Relaxed point defects in ScTa4C5 (I4/m)

Each is one defect in a periodic cell, named by the atoms that it adds and removes. Nearby atoms may have rearranged, and its site needn't be the most stable one. Unless it was free, the lattice is the bulk crystal's, which may come from another functional.

Cu in place of one Sc atom (C40CuSc7Ta32), relaxed in r2SCAN:
80
Lattice="-7.0816 7.0816 0 7.0816 0 8.9668 14.1633 14.1633 17.9337" pbc="T T T"
C -1.389 4.244 2.246
Ta -4.987 7.806 2.215
Ta 1.417 2.808 4.494
C 3.541 3.54 4.484
C 0.709 4.923 4.483
C -2.155 6.372 4.483
Ta -2.802 8.495 4.481
C 4.251 1.378 6.728
Sc 3.542 3.538 6.73
C 2.832 5.698 6.727
C -0.001 7.076 6.746
C -1.388 11.325 6.722
Ta 0.723 4.99 6.767
Ta 2.087 7.804 6.753
Ta -0.728 9.163 6.753
C 6.355 2.184 8.965
C 3.543 3.541 8.966
Ta 5.648 4.3 8.966
Ta 2.783 5.666 8.964
C 4.927 6.376 8.967
C 2.192 7.795 8.965
Ta 4.305 8.519 8.967
Ta 1.419 9.885 8.963
C 3.536 10.62 8.966
C 0.7 12.006 8.967
Cu 0.151 7.392 9.066
C 8.463 2.829 11.204
Ta 7.804 4.949 11.196
Ta 4.951 6.362 11.194
C 7.081 7.08 11.212
C 4.247 8.471 11.212
Ta 6.365 9.212 11.2
Sc 3.544 10.621 11.205
C 5.702 11.329 11.206
C 2.837 12.771 11.211
Ta 2.136 14.883 11.198
Ta 9.89 5.662 13.446
Sc 7.084 7.078 13.44
Ta 8.498 9.888 13.445
C 7.791 12.004 13.448
C 4.926 13.454 13.449
C 9.241 7.786 13.452
C 6.376 9.237 13.451
C 10.623 10.622 13.45
Ta 5.665 11.359 13.457
Sc 7.083 14.16 13.457
Ta 4.277 15.576 13.457
Ta 12.031 6.362 15.707
C 11.329 8.47 15.69
C 8.463 9.91 15.696
Sc 10.626 10.62 15.695
Ta 7.803 12.029 15.705
C 9.918 12.771 15.689
C 7.082 14.162 15.687
Ta 9.217 14.882 15.702
Ta 6.364 16.293 15.701
C 5.701 18.41 15.693
C 13.463 9.232 17.934
Ta 12.768 11.38 17.931
Ta 9.86 12.728 17.932
C 11.997 13.439 17.932
Sc 7.084 14.163 17.934
C 9.239 14.857 17.934
Ta 11.372 15.557 17.931
Ta 8.52 16.937 17.932
C 7.796 19.068 17.932
Ta 14.888 12.067 20.13
Ta 12.072 13.431 20.131
Ta 13.432 16.253 20.15
C 15.555 9.915 20.176
C 14.163 14.158 20.163
C 11.334 15.541 20.171
Sc 10.623 17.702 20.171
C 9.913 19.863 20.172
Ta 16.972 12.743 22.425
C 16.323 14.868 22.415
C 13.457 16.319 22.415
Ta 12.746 18.441 22.415
Ta 19.158 13.433 24.7
C 15.555 16.995 24.658

Cu in place of one Ta atom (C40CuSc8Ta31), relaxed in r2SCAN:
80
Lattice="-7.0816 7.0816 0 7.0816 0 8.9668 14.1633 14.1633 17.9337" pbc="T T T"
C -1.385 4.249 2.242
Ta -4.969 7.836 2.213
Ta 1.416 2.812 4.524
C 3.543 3.545 4.489
C 0.706 4.929 4.482
C -2.157 6.378 4.485
Ta -2.813 8.504 4.497
C 4.244 1.385 6.724
Sc 3.549 3.535 6.731
Ta 0.742 4.981 6.748
C 2.837 5.703 6.723
C -0.001 7.089 6.73
C -1.388 11.332 6.719
Ta 2.106 7.849 6.754
Ta -0.712 9.218 6.771
C 6.298 2.148 8.961
Ta 5.712 4.247 8.961
Ta 2.84 5.627 8.963
C 4.933 6.376 8.966
Sc 0.023 7.13 8.964
C 2.184 7.741 8.961
Ta 4.25 8.539 8.962
C 0.695 12.024 8.962
Cu 1.798 9.806 9.179
Ta 7.809 4.929 11.165
Ta 4.969 6.352 11.177
C 7.075 7.082 11.203
C 4.246 8.476 11.21
Ta 6.337 9.212 11.193
Sc 3.527 10.63 11.205
C 5.699 11.339 11.218
C 2.83 12.773 11.21
Ta 2.107 14.88 11.189
C 8.448 2.831 11.275
Sc 7.081 7.085 13.445
C 9.232 7.791 13.449
C 6.372 9.24 13.435
Ta 8.497 9.892 13.401
C 7.787 12.011 13.446
C 4.925 13.461 13.445
Ta 4.266 15.591 13.441
Ta 9.889 5.667 13.457
Ta 5.666 11.355 13.453
Sc 7.081 14.166 13.453
C 8.437 9.911 15.618
Ta 12.048 6.354 15.72
C 11.323 8.479 15.692
Sc 10.589 10.623 15.709
Ta 7.808 12.003 15.726
C 9.909 12.771 15.688
C 7.073 14.168 15.694
Ta 9.184 14.876 15.709
Ta 6.334 16.296 15.704
C 5.695 18.419 15.681
Sc 14.151 7.109 17.931
C 13.453 9.245 17.933
C 10.726 10.667 17.936
Ta 12.753 11.37 17.931
Ta 9.869 12.71 17.93
C 12.01 13.462 17.933
C 9.217 14.858 17.931
Ta 11.304 15.564 17.929
Ta 8.5 16.979 17.931
C 10.611 17.699 17.932
C 7.794 19.106 17.932
Ta 13.444 16.299 20.124
C 15.547 9.92 20.166
Ta 14.905 12.059 20.151
Ta 12.05 13.44 20.152
C 14.165 14.171 20.167
C 11.328 15.55 20.173
Sc 10.632 17.7 20.166
C 9.92 19.866 20.176
Ta 16.972 12.741 22.419
C 16.315 14.872 22.414
C 13.455 16.323 22.425
C 10.623 17.708 22.412
Ta 12.747 18.437 22.417
Ta 19.131 13.437 24.681
C 15.546 17.001 24.659

Cu in place of one C atom (C39CuSc8Ta32), relaxed in r2SCAN:
80
Lattice="-7.0816 7.0816 0 7.0816 0 8.9668 14.1633 14.1633 17.9337" pbc="T T T"
C -1.385 4.25 2.251
Ta -4.968 7.816 2.42
Ta 1.404 2.834 4.488
C 0.702 4.929 4.486
C -2.155 6.372 4.48
Sc -0.017 7.07 4.467
Ta -2.795 8.519 4.484
Ta 2.114 7.816 6.547
C 4.248 1.385 6.725
Sc 3.547 3.535 6.71
Ta 0.743 4.979 6.737
C 2.836 5.681 6.718
C -0.007 7.085 6.711
Ta -0.717 9.188 6.736
C -1.385 11.332 6.716
C 6.376 2.151 8.967
Ta 5.661 4.271 8.967
Ta 2.861 5.483 8.967
C 4.936 6.379 8.967
Cu 2.136 7.778 8.967
Ta 4.411 8.549 8.967
Ta 1.355 10.047 8.967
C 0.699 12.043 8.967
C 8.47 2.841 11.216
Ta 7.81 4.956 11.218
Ta 4.943 6.354 11.187
C 7.087 7.087 11.208
C 4.253 8.467 11.22
Ta 6.354 9.207 11.217
Sc 3.533 10.611 11.198
C 5.694 11.33 11.218
C 2.832 12.781 11.207
Ta 2.123 14.898 11.226
Ta 9.903 5.645 13.444
C 9.232 7.789 13.412
Ta 8.485 9.916 13.446
C 3.547 10.626 13.447
Ta 5.654 11.355 13.446
C 7.783 12.011 13.447
Ta 4.287 15.6 13.449
C 6.375 9.238 13.451
C 4.927 13.454 13.453
Sc 7.064 14.151 13.466
Ta 12.025 6.354 15.713
C 11.335 8.467 15.681
C 8.47 9.922 15.684
Sc 10.615 10.611 15.702
Ta 7.81 12.037 15.682
C 9.914 12.781 15.694
C 7.087 14.168 15.692
Ta 9.204 14.898 15.675
Ta 6.354 16.289 15.684
C 5.694 18.412 15.682
C 13.479 9.235 17.934
C 10.623 10.634 17.934
Ta 12.738 11.352 17.934
Ta 9.913 12.744 17.934
C 11.996 13.456 17.934
Sc 14.04 14.122 17.934
Sc 7.095 14.154 17.934
C 9.241 14.868 17.934
Ta 11.349 15.601 17.934
Ta 8.482 16.965 17.934
C 10.633 17.671 17.934
C 7.786 19.086 17.934
C 15.548 9.913 20.172
Ta 14.906 12.061 20.163
Ta 12.046 13.425 20.176
C 14.156 14.167 20.189
C 11.329 15.548 20.175
Ta 13.447 16.269 20.165
Sc 10.628 17.698 20.191
C 9.918 19.844 20.183
Ta 16.985 12.726 22.423
C 13.456 16.32 22.416
C 10.629 17.707 22.42
Ta 12.735 18.437 22.422
C 16.314 14.87 22.456
Ta 19.128 13.425 24.658
C 15.548 16.994 24.662
